Relaxed structures: Sc3Ru2Ir

Films of Sc3Ru2Ir with (10-10) faces were cut to different thicknesses. Each has the bulk's composition, and bare surfaces. Indices refer to the conventional cell of the ordered crystal (P-3m1). On the cubic axes of the simpler crystal in which Ru and Ir aren't told apart, (10-10) is of the type {211}. The in-plane lattice was held at the bulk's, and all atoms relaxed.

Sc3Ru2Ir (P-3m1), relaxed in PBEsol:
{"group": "P-3m1", "cell": {"a": 4.487, "c": 10.971}, "sites": [["Ir", "2d", "1/3", "2/3", 0.3338], ["Ru", "1a", 0, 0, 0], ["Ru", "1b", 0, 0, 0.5], ["Ru", "2d", "1/3", "2/3", 0.8322], ["Sc", "2c", 0, 0, 0.2479], ["Sc", "2d", "1/3", "2/3", 0.0816], ["Sc", "2d", "1/3", "2/3", 0.5838]]}

The (10-10) surface of Sc3Ru2Ir (P-3m1), 3.9 Å film, relaxed in r2SCAN:
12
Lattice="4.5233 0 0 0 11.0617 0 0 0 15.5904" pbc="T T F"
Sc 0 5.53 6.231
Sc 0 1.36 6.268
Sc 2.262 8.373 6.975
Ru 0 9.988 6.982
Ru 2.262 0 7.795
Ir 0 3.573 7.758
Ru 2.262 5.531 7.795
Ir 0 7.489 7.833
Ru 0 1.074 8.608
Sc 2.262 2.689 8.615
Sc 0 9.702 9.322
Sc 0 5.532 9.359

The (10-10) surface of Sc3Ru2Ir (P-3m1), 3.9 Å film, relaxed in PBEsol:
12
Lattice="4.4866 0 0 0 10.9707 0 0 0 15.5904" pbc="T T F"
Sc 0 5.506 6.225
Sc 0 1.341 6.264
Sc 2.243 8.303 6.976
Ru 0 9.899 6.989
Ir 0 3.553 7.732
Ru 2.243 0 7.795
Ru 2.243 5.485 7.795
Ir 0 7.418 7.858
Ru 0 1.072 8.601
Sc 2.243 2.668 8.614
Sc 0 9.629 9.326
Sc 0 5.465 9.365

The (10-10) surface of Sc3Ru2Ir (P-3m1), 7.8 Å film, relaxed in r2SCAN:
24
Lattice="4.5233 0 0 0 11.0617 0 0 0 19.4759" pbc="T T F"
Sc 0 0.853 6.547
Sc 0 6.446 6.512
Ir 0 3.724 6.728
Ru 0 9.263 6.665
Ru 2.262 0.006 7.748
Ru 2.262 5.601 7.721
Sc 2.262 2.816 7.768
Sc 2.262 8.374 7.763
Ru 0 1.84 9.049
Sc 0 4.611 9.146
Ir 0 7.386 9.057
Sc 0 10.147 9.135
Sc 2.262 0.915 10.341
Sc 2.262 6.451 10.33
Ir 2.262 3.676 10.419
Ru 2.262 9.221 10.426
Sc 0 2.688 11.713
Sc 0 8.246 11.708
Ru 0 11.056 11.728
Ru 0 5.46 11.755
Ir 2.262 7.338 12.748
Ru 2.262 1.798 12.811
Sc 2.262 10.208 12.929
Sc 2.262 4.615 12.964

The (10-10) surface of Sc3Ru2Ir (P-3m1), 7.8 Å film, relaxed in PBEsol:
24
Lattice="4.4866 0 0 0 10.9707 0 0 0 19.4759" pbc="T T F"
Sc 0 6.404 6.517
Sc 0 0.859 6.558
Ru 0 9.215 6.71
Ir 0 3.723 6.758
Ru 2.243 5.556 7.726
Ru 2.243 0.014 7.758
Sc 2.243 2.793 7.781
Sc 2.243 8.308 7.768
Ru 0 1.831 9.051
Ir 0 7.328 9.053
Sc 0 10.07 9.143
Sc 0 4.58 9.156
Sc 2.243 0.901 10.333
Sc 2.243 6.391 10.32
Ir 2.243 3.643 10.423
Ru 2.243 9.14 10.425
Sc 0 2.662 11.708
Sc 0 8.178 11.695
Ru 0 10.957 11.718
Ru 0 5.415 11.75
Ir 2.243 7.248 12.718
Ru 2.243 1.756 12.766
Sc 2.243 10.112 12.918
Sc 2.243 4.567 12.959

The (10-10) surface of Sc3Ru2Ir (P-3m1), 11.7 Å film, relaxed in r2SCAN:
36
Lattice="4.5233 0 0 0 11.0617 0 0 0 23.3614" pbc="T T F"
Sc 0 0.832 6.55
Sc 0 6.422 6.516
Ir 0 3.689 6.695
Ru 0 9.195 6.659
Ru 2.262 5.553 7.711
Ru 2.262 11.03 7.726
Sc 2.262 2.779 7.76
Sc 2.262 8.327 7.774
Ru 0 1.815 9.03
Sc 0 4.598 9.114
Ir 0 7.353 9.058
Sc 0 10.133 9.114
Sc 2.262 0.896 10.358
Ir 2.262 3.673 10.375
Sc 2.262 6.451 10.366
Ru 2.262 9.196 10.386
Ru 0 0 11.681
Sc 0 2.739 11.675
Ru 0 5.531 11.681
Sc 0 8.323 11.686
Ru 2.262 1.866 12.976
Sc 2.262 4.611 12.995
Ir 2.262 7.389 12.987
Sc 2.262 10.166 13.003
Sc 0 0.929 14.248
Sc 0 6.464 14.247
Ir 0 3.709 14.304
Ru 0 9.247 14.332
Ru 2.262 0.031 15.636
Sc 2.262 2.734 15.588
Sc 2.262 8.283 15.602
Ru 2.262 5.508 15.65
Ru 0 1.867 16.702
Ir 0 7.373 16.666
Sc 0 4.64 16.845
Sc 0 10.23 16.812

The (10-10) surface of Sc3Ru2Ir (P-3m1), 11.7 Å film, relaxed in PBEsol:
36
Lattice="4.4866 0 0 0 10.9707 0 0 0 23.3614" pbc="T T F"
Sc 0 6.368 6.543
Sc 0 0.824 6.579
Ir 0 3.669 6.741
Ru 0 9.129 6.72
Ru 2.243 5.5 7.74
Sc 2.243 2.747 7.783
Sc 2.243 8.254 7.793
Ru 2.243 10.938 7.76
Ru 0 1.799 9.046
Sc 0 4.562 9.136
Ir 0 7.291 9.075
Sc 0 10.05 9.139
Sc 2.243 0.888 10.368
Ir 2.243 3.64 10.386
Sc 2.243 6.399 10.375
Ru 2.243 9.117 10.395
Ru 0 0 11.681
Sc 0 2.716 11.675
Ru 0 5.485 11.681
Sc 0 8.254 11.687
Ru 2.243 1.853 12.966
Sc 2.243 4.572 12.986
Ir 2.243 7.331 12.976
Sc 2.243 10.082 12.994
Sc 0 0.921 14.223
Sc 0 6.409 14.226
Ir 0 3.68 14.287
Ru 0 9.172 14.315
Ru 2.243 0.033 15.601
Sc 2.243 2.717 15.569
Ru 2.243 5.471 15.621
Sc 2.243 8.224 15.578
Ru 0 1.842 16.641
Ir 0 7.302 16.62
Sc 0 4.602 16.818
Sc 0 10.147 16.782
